Relaxed crystal structures

BaYbCdSb2 (Cmc21), relaxed in r2SCAN+rVV10:
{"group": "Cmc2_1", "cell": {"a": 4.71, "b": 18.678, "c": 7.322}, "sites": [["Ba", "4a", 0, 0.1974, 0], ["Yb", "4a", 0, 0.0194, 0.302], ["Cd", "4a", 0, 0.4055, 0.1324], ["Sb", "4a", 0, 0.165, 0.5118], ["Sb", "4a", 0, 0.4418, 0.5235]]}

BaCd2Pb2 (I4/mmm), relaxed in r2SCAN+rVV10:
{"group": "I4/mmm", "cell": {"a": 4.887, "c": 12.949}, "sites": [["Ba", "2a", 0, 0, 0], ["Cd", "4d", 0, 0.5, 0.25], ["Pb", "4e", 0, 0, 0.3821]]}

BaCd2Pb2 (I4/mmm), relaxed in r2SCAN+rVV10:
{"group": "I4/mmm", "cell": {"a": 5.019, "c": 12.209}, "sites": [["Ba", "2a", 0, 0, 0], ["Pb", "4d", 0, 0.5, 0.25], ["Cd", "4e", 0, 0, 0.3883]]}

Li7BaCd (P4/mmm), relaxed in r2SCAN+rVV10:
{"group": "P4/mmm", "cell": {"a": 5.031, "c": 9.04}, "sites": [["Ba", "1a", 0, 0, 0], ["Li", "2h", 0.5, 0.5, 0.1623], ["Li", "4i", 0, 0.5, 0.339], ["Cd", "1b", 0, 0, 0.5], ["Li", "1d", 0.5, 0.5, 0.5]]}

Li5BaCd (P4/mmm), relaxed in r2SCAN+rVV10:
{"group": "P4/mmm", "cell": {"a": 4.124, "c": 10.564}, "sites": [["Ba", "1a", 0, 0, 0], ["Li", "4i", 0, 0.5, 0.2999], ["Cd", "1b", 0, 0, 0.5], ["Li", "1d", 0.5, 0.5, 0.5]]}

Li7BaCd (Amm2), relaxed in r2SCAN:
{"group": "Amm2", "cell": {"a": 3.976, "b": 4.412, "c": 25.923}, "sites": [["Ba", "2a", 0, 0, 0], ["Cd", "2b", 0.5, 0, 0.1173], ["Li", "2a", 0, 0, 0.6128], ["Li", "2a", 0, 0, 0.1974], ["Li", "2b", 0.5, 0, 0.6968], ["Li", "2b", 0.5, 0, 0.2857], ["Li", "2a", 0, 0, 0.7862], ["Li", "2a", 0, 0, 0.378], ["Li", "2b", 0.5, 0, 0.8744]]}

Li8BaCd (R-3m), relaxed in r2SCAN:
{"group": "R-3m", "cell": {"a": 4.877, "c": 36.87}, "sites": [["Ba", "3a", 0, 0, 0], ["Cd", "3b", 0, 0, 0.5], ["Li", "6c", 0, 0, 0.2649], ["Li", "6c", 0, 0, 0.4227], ["Li", "6c", 0, 0, 0.1131], ["Li", "6c", 0, 0, 0.1882]]}

Li8BaCd (C2/m), relaxed in r2SCAN+rVV10:
{"group": "C2/m", "cell": {"a": 9.805, "b": 4.16, "c": 12.152, "beta": 91.13}, "sites": [["Cd", "2a", 0, 0, 0], ["Ba", "2d", 0, 0.5, 0.5], ["Li", "4i", 0.3011, 0, 0.0697], ["Li", "4i", 0.5942, 0, 0.1507], ["Li", "4i", 0.9061, 0, 0.2285], ["Li", "4i", 0.2079, 0, 0.3046]]}

Li4BaCd (P4/nmm), relaxed in r2SCAN+rVV10:
{"group": "P4/nmm", "origin": 2, "cell": {"a": 4.201, "c": 18.065}, "sites": [["Ba", "2c", 0.25, 0.25, 0.1007], ["Li", "4f", 0.75, 0.25, 0.2738], ["Cd", "2c", 0.25, 0.25, 0.3854], ["Li", "2c", 0.25, 0.25, 0.6108], ["Li", "2b", 0.75, 0.25, 0.5]]}

Li6Ba2Cd (P4/mmm), relaxed in r2SCAN:
{"group": "P4/mmm", "cell": {"a": 4.248, "c": 15.138}, "sites": [["Cd", "1a", 0, 0, 0], ["Ba", "2h", 0.5, 0.5, 0.1335], ["Li", "4i", 0, 0.5, 0.3492], ["Li", "1b", 0, 0, 0.5], ["Li", "1d", 0.5, 0.5, 0.5]]}

Li4BaCd (Cmcm), relaxed in r2SCAN:
{"group": "Cmcm", "cell": {"a": 4.882, "b": 27.453, "c": 4.9}, "sites": [["Ba", "4c", 0, 0.3019, 0.25], ["Cd", "4c", 0, 0.1535, 0.25], ["Li", "4c", 0, 0.0346, 0.25], ["Li", "4c", 0, 0.4695, 0.25], ["Li", "4c", 0, 0.9062, 0.25], ["Li", "4c", 0, 0.5944, 0.25]]}

Li8BaCd (R3m), relaxed in r2SCAN+rVV10:
{"group": "R3m", "cell": {"a": 4.878, "c": 36.959}, "sites": [["Ba", "3a", 0, 0, 0], ["Cd", "3a", 0, 0, 0.2702], ["Li", "3a", 0, 0, 0.7375], ["Li", "3a", 0, 0, 0.4248], ["Li", "3a", 0, 0, 0.5885], ["Li", "3a", 0, 0, 0.1145], ["Li", "3a", 0, 0, 0.8977], ["Li", "3a", 0, 0, 0.1956], ["Li", "3a", 0, 0, 0.815], ["Li", "3a", 0, 0, 0.5066]]}

Li4BaCd (P-3m1), relaxed in r2SCAN+rVV10:
{"group": "P-3m1", "cell": {"a": 4.837, "c": 16.82}, "sites": [["Ba", "2d", "1/3", "2/3", 0.1199], ["Cd", "2c", 0, 0, 0.2522], ["Li", "2d", "1/3", "2/3", 0.7109], ["Li", "2d", "1/3", "2/3", 0.3453], ["Li", "2c", 0, 0, 0.4149], ["Li", "2d", "1/3", "2/3", 0.5297]]}

Li4BaCd (R-3m), relaxed in r2SCAN+rVV10:
{"group": "R-3m", "cell": {"a": 4.838, "c": 50.1}, "sites": [["Ba", "6c", 0, 0, 0.2944], ["Cd", "6c", 0, 0, 0.4167], ["Li", "6c", 0, 0, 0.096], ["Li", "6c", 0, 0, 0.2188], ["Li", "6c", 0, 0, 0.4713], ["Li", "6c", 0, 0, 0.1566]]}

Li4BaCd (P-3m1), relaxed in r2SCAN:
{"group": "P-3m1", "cell": {"a": 4.862, "c": 16.938}, "sites": [["Ba", "2d", "1/3", "2/3", 0.1218], ["Cd", "2c", 0, 0, 0.2537], ["Li", "2d", "1/3", "2/3", 0.7099], ["Li", "2d", "1/3", "2/3", 0.3462], ["Li", "2c", 0, 0, 0.4155], ["Li", "2d", "1/3", "2/3", 0.5296]]}
